Relaxed point defects in Cd2Zn2PBrSSe (P21)

Each is one defect in a periodic cell, named by the atoms that it adds and removes. Nearby atoms may have rearranged, and its site needn't be the most stable one. Unless it was free, the lattice is the bulk crystal's, which may come from another functional.

One Cd vacancy (Br8Cd15P8S8Se8Zn16), relaxed in r2SCAN:
63
Lattice="8.2512 -6.7952 -0.0387 8.2512 6.7952 -0.0387 16.3856 0 14.1501" pbc="T T T"
Cd 8.422 -2.099 0.184
Cd 8.787 2.124 0.276
P 8.87 -5.813 0.362
Br 13.337 0.052 0.534
Br 4.735 0.388 0.469
Zn 5.342 2.972 0.641
Zn 13.727 2.636 0.725
P 9.597 -0.105 0.835
Zn 17.366 0.647 2.676
P 13.472 -3.303 2.824
P 13.433 3.532 2.813
Br 9.128 3.542 2.921
Cd 4.914 -0.793 3.009
Zn 9.37 -0.392 3.101
Cd 13.231 -0.879 3.216
Br 9.111 -3.133 3.259
S 19.256 0.16 4.025
Se 7.208 0.254 4.041
Zn 15.236 -4.075 4.078
Se 15.419 0.4 4.075
Cd 11.49 2.675 4.102
Cd 11.611 -4.149 4.194
Zn 15.008 2.825 4.302
S 11.193 0.133 4.378
S 15.347 -3.36 6.329
Zn 19.402 -0.612 6.321
Se 19.648 -3.086 6.541
Cd 15.455 -0.807 6.456
S 15.273 3.508 6.499
Cd 15.424 6.071 6.465
Zn 11.215 -0.626 6.58
Se 19.622 3.682 6.588
Se 21.443 0.248 7.483
Se 13.285 0.307 7.548
Zn 21.712 2.715 7.503
Cd 17.447 -4.17 7.575
S 17.555 0.071 7.601
Cd 17.395 2.633 7.613
S 9.29 0.059 7.731
Zn 13.419 2.795 7.755
S 21.798 3.48 9.714
Zn 17.757 -0.691 9.805
Cd 13.036 -0.83 9.927
Zn 25.916 -0.636 9.895
S 21.83 -3.355 10.009
Se 17.434 -3.127 10.01
Cd 21.435 -0.808 10.009
Se 17.325 3.689 10.059
Cd 19.643 2.552 10.679
Br 15.509 0.12 10.909
Cd 19.642 -4.253 11.048
Br 23.76 0.302 11
Zn 23.607 2.973 11.075
P 19.42 0.118 11.153
P 27.676 0.069 11.186
Zn 23.713 -4.11 11.274
Zn 18.931 0.62 13.305
P 23.445 3.44 13.322
Br 27.848 -3.176 13.404
Zn 27.567 -0.491 13.379
Br 28.012 3.441 13.629
P 23.87 -4.242 13.669
Cd 24.063 5.743 13.764
